Relaxed surfaces of SrBa2Ti2O7 (P4/nmm)

Miller indices refer to the conventional cell with roughly a = 4.0 Å, c = 20.9 Å. A slab's termination, or an adsorbate's site, needn't be the most stable one. Unless it was free, the lattice is the bulk crystal's, which may come from another functional.

A (001) slab (4 Ba, 14 O, 2 Sr and 4 Ti atoms), relaxed in r2SCAN:
24
Lattice="3.9753 0 0 0 3.9753 0 0 0 33.9756" pbc="T T F"
O 2.981 2.981 7.921
Ba 0.994 0.994 7.954
O 2.981 0.994 9.846
O 0.994 2.981 9.846
Ti 2.981 2.981 9.834
Ba 0.994 0.994 11.886
O 2.981 2.981 11.887
O 2.981 0.994 13.925
O 0.994 2.981 13.925
Ti 2.981 2.981 13.934
Sr 0.994 0.994 15.649
O 2.981 2.981 15.853
O 0.994 0.994 18.123
Sr 2.981 2.981 18.327
Ti 0.994 0.994 20.042
O 2.981 0.994 20.05
O 0.994 2.981 20.05
O 0.994 0.994 22.089
Ba 2.981 2.981 22.089
Ti 0.994 0.994 24.141
O 2.981 0.994 24.129
O 0.994 2.981 24.129
Ba 2.981 2.981 26.021
O 0.994 0.994 26.055

A (001) slab (8 Ba, 28 O, 4 Sr and 8 Ti atoms), relaxed in r2SCAN with the first 24 atoms held:
48
Lattice="3.9753 0 0 0 3.9753 0 0 0 54.9113" pbc="T T F"
O 0.994 0.994 18.123
Sr 2.981 2.981 18.329
Ti 0.994 0.994 20.041
O 2.981 0.994 20.05
O 0.994 2.981 20.05
O 0.994 0.994 22.092
Ba 2.981 2.981 22.097
Ti 0.994 0.994 24.126
O 2.981 0.994 24.117
O 0.994 2.981 24.117
Ba 2.981 2.981 26.031
O 0.994 0.994 26.076
O 2.981 2.981 28.836
Ba 0.994 0.994 28.88
O 2.981 0.994 30.794
O 0.994 2.981 30.794
Ti 2.981 2.981 30.785
Ba 0.994 0.994 32.815
O 2.981 2.981 32.82
O 2.981 0.994 34.861
O 0.994 2.981 34.861
Ti 2.981 2.981 34.87
Sr 0.994 0.994 36.582
O 2.981 2.981 36.788
O 2.981 2.981 7.921
Ba 0.994 0.994 7.954
O 2.981 0.994 9.846
O 0.994 2.981 9.846
Ti 2.981 2.981 9.834
Ba 0.994 0.994 11.886
O 2.981 2.981 11.887
O 2.981 0.994 13.925
O 0.994 2.981 13.925
Ti 2.981 2.981 13.934
Sr 0.994 0.994 15.649
O 2.981 2.981 15.853
O 0.994 0.994 39.058
Sr 2.981 2.981 39.262
Ti 0.994 0.994 40.978
O 2.981 0.994 40.986
O 0.994 2.981 40.986
O 0.994 0.994 43.024
Ba 2.981 2.981 43.025
Ti 0.994 0.994 45.077
O 2.981 0.994 45.065
O 0.994 2.981 45.065
O 0.994 0.994 46.99
Ba 2.981 2.981 46.957
